Relaxed surfaces of HfY2N3 (P-3m1)

Miller indices refer to the conventional cell with roughly a = 3.4 Å, c = 8.2 Å. A slab's termination, or an adsorbate's site, needn't be the most stable one. Unless it was free, the lattice is the bulk crystal's, which may come from another functional.

A (01-12) slab with Y2 beyond the crystal's formula (Hf10N30Y22), relaxed in r2SCAN:
62
Lattice="3.346 0 0 0 20.2526 0 0 0 27.3692" pbc="T T F"
Y 1.673 5.32 7.631
Y 1.673 14.954 7.615
N 0 13.411 7.697
N 0 6.971 7.758
Y 1.673 11.671 7.8
N 0 9.988 7.912
Hf 1.673 8.493 8.006
N 1.673 15.22 9.903
N 1.673 4.996 9.993
Y 0 17.035 10.012
Y 0 3.242 10.053
Y 0 6.684 10.147
N 1.673 8.549 10.079
Y 0 13.484 10.104
Hf 0 10.148 10.202
N 1.673 11.669 10.168
N 1.673 18.813 10.21
Hf 0 0.031 10.409
N 1.673 1.538 10.357
N 0 10.229 12.426
Y 1.673 15.151 12.399
N 0 16.852 12.39
N 0 0.102 12.489
Y 1.673 4.985 12.497
N 0 6.693 12.506
Y 1.673 8.418 12.499
Hf 1.673 11.789 12.458
N 0 13.353 12.538
Hf 1.673 1.705 12.604
N 0 3.206 12.57
Y 1.673 18.535 12.557
N 1.673 1.748 14.831
N 1.673 11.895 14.799
Hf 0 13.396 14.765
Y 0 16.82 14.812
Hf 0 3.313 14.911
N 1.673 4.873 14.943
Y 0 6.684 14.87
N 1.673 8.409 14.863
Y 0 10.117 14.872
N 1.673 15 14.88
N 1.673 18.502 14.98
Y 0 20.204 14.97
N 0 13.563 17.012
Hf 1.673 15.07 16.96
N 0 3.433 17.201
Hf 1.673 4.954 17.167
Y 1.673 8.418 17.222
N 0 16.541 17.159
Y 1.673 1.618 17.265
N 0 6.553 17.29
Y 1.673 11.86 17.316
N 0 10.106 17.376
Y 1.673 18.319 17.358
N 0 20.134 17.466
Hf 0 6.608 19.363
N 1.673 5.113 19.457
Y 0 3.431 19.569
N 1.673 8.13 19.612
N 1.673 1.691 19.672
Y 0 9.782 19.738
Y 0 0.148 19.754

A (01-12) slab with N2Y4 beyond the crystal's formula (Hf8N26Y20), relaxed in r2SCAN:
54
Lattice="3.346 0 0 0 20.2526 0 0 0 24.993" pbc="T T F"
Y 1.673 14.946 7.588
Y 1.673 11.643 7.745
N 0 13.37 7.667
Y 1.673 1.691 7.83
N 0 3.312 7.79
Y 1.673 5.064 7.766
N 0 6.895 7.773
N 0 9.919 7.862
Hf 1.673 8.394 7.962
N 1.673 15.214 9.885
N 1.673 8.521 10.028
Y 0 17.016 10.026
N 1.673 5.028 10.075
N 1.673 11.642 10.097
Y 0 13.465 10.061
Y 0 3.298 10.19
Y 0 6.692 10.17
Hf 0 10.13 10.15
N 1.673 18.77 10.243
N 1.673 1.563 10.267
Hf 0 20.229 10.337
N 0 10.218 12.364
Hf 1.673 11.779 12.428
Y 1.673 15.171 12.375
N 0 0.111 12.488
Y 1.673 5.004 12.521
N 0 6.722 12.496
Y 1.673 8.439 12.472
N 0 13.332 12.505
N 0 16.848 12.496
Hf 1.673 1.664 12.565
N 0 3.225 12.629
Y 1.673 18.525 12.618
N 1.673 11.88 14.726
Hf 0 13.466 14.656
Hf 0 3.313 14.843
Y 0 6.751 14.823
Y 0 10.145 14.803
N 1.673 14.925 14.75
N 1.673 1.801 14.896
N 1.673 8.416 14.918
Y 0 20.231 14.932
N 1.673 4.922 14.965
Y 0 16.679 14.967
N 1.673 18.482 15.108
Hf 1.673 5.049 17.031
N 0 3.524 17.131
Y 1.673 1.8 17.248
N 0 6.548 17.22
Y 1.673 8.38 17.227
N 0 10.132 17.203
Y 1.673 11.752 17.163
N 0 0.073 17.326
Y 1.673 18.75 17.405
